Relaxed structures from a DFT study of perovskite SrHfO3 with 2 Ga for Hf and 1 O vacancy in 8 formula units; lowest arrangement found, stress-free

They can include metastable forms, forms that only their symmetry keeps from distorting, and reference structures, such as a clean host or a free molecule. Many lattices were held, and may come from another functional. Learned potentials proposed many of the starting structures, and made any amorphous part.

A crystal, started in the perovskite structure (Ga2Hf6Sr8O23), relaxed in PBEsol with the lattice free:
{"group": "Amm2", "cell": {"a": 8.073, "b": 11.37, "c": 11.386}, "sites": [["Ga", "4c", 0.2293, 0, 0.7466], ["Hf", "4c", 0.2484, 0, 0.249], ["Hf", "8f", 0.2534, 0.2493, 0.4993], ["O", "2a", 0, 0, 0.1991], ["O", "2a", 0, 0, 0.7293], ["O", "2b", 0.5, 0, 0.2941], ["O", "4d", 0, 0.2321, 0.0302], ["O", "4e", 0.5, 0.2272, 0.4645], ["O", "8f", 0.1944, 0.1262, 0.3733], ["O", "8f", 0.2525, 0.1195, 0.8706], ["O", "8f", 0.2827, 0.1207, 0.6296], ["O", "8f", 0.3026, 0.1262, 0.125], ["Sr", "2a", 0, 0, 0.5009], ["Sr", "2a", 0, 0, 0.984], ["Sr", "2b", 0.5, 0, 0.51], ["Sr", "2b", 0.5, 0, 0.9995], ["Sr", "4d", 0, 0.2454, 0.751], ["Sr", "4e", 0.5, 0.2498, 0.7477]]}

A crystal, started in the perovskite structure (Ga2Hf6Sr8O23), relaxed in r2SCAN+rVV10 with the lattice free:
{"group": "Amm2", "cell": {"a": 8.072, "b": 11.376, "c": 11.395}, "sites": [["Ga", "4c", 0.2296, 0, 0.7471], ["Hf", "4c", 0.2484, 0, 0.2489], ["Hf", "8f", 0.2534, 0.2494, 0.4991], ["O", "2a", 0, 0, 0.2001], ["O", "2a", 0, 0, 0.735], ["O", "2b", 0.5, 0, 0.293], ["O", "4d", 0, 0.2313, 0.0276], ["O", "4e", 0.5, 0.2265, 0.4666], ["O", "8f", 0.1962, 0.1262, 0.3732], ["O", "8f", 0.2567, 0.1194, 0.87], ["O", "8f", 0.2786, 0.1203, 0.6294], ["O", "8f", 0.3004, 0.1264, 0.1249], ["Sr", "2a", 0, 0, 0.5029], ["Sr", "2a", 0, 0, 0.984], ["Sr", "2b", 0.5, 0, 0.5095], ["Sr", "2b", 0.5, 0, 0.9976], ["Sr", "4d", 0, 0.2455, 0.7502], ["Sr", "4e", 0.5, 0.2494, 0.7483]]}

A crystal, started in the perovskite structure (Ga2Hf6Sr8O23), relaxed in LDA with the lattice free:
{"group": "Amm2", "cell": {"a": 7.993, "b": 11.264, "c": 11.29}, "sites": [["Ga", "4c", 0.23, 0, 0.7467], ["Hf", "4c", 0.2483, 0, 0.249], ["Hf", "8f", 0.2534, 0.2493, 0.4993], ["O", "2a", 0, 0, 0.197], ["O", "2a", 0, 0, 0.731], ["O", "2b", 0.5, 0, 0.2958], ["O", "4d", 0, 0.2303, 0.0309], ["O", "4e", 0.5, 0.2249, 0.4635], ["O", "8f", 0.1917, 0.1263, 0.3732], ["O", "8f", 0.254, 0.1193, 0.8703], ["O", "8f", 0.282, 0.1205, 0.6298], ["O", "8f", 0.305, 0.1263, 0.1251], ["Sr", "2a", 0, 0, 0.5016], ["Sr", "2a", 0, 0, 0.9828], ["Sr", "2b", 0.5, 0, 0.5107], ["Sr", "2b", 0.5, 0, 0.9988], ["Sr", "4d", 0, 0.245, 0.7509], ["Sr", "4e", 0.5, 0.2494, 0.7478]]}
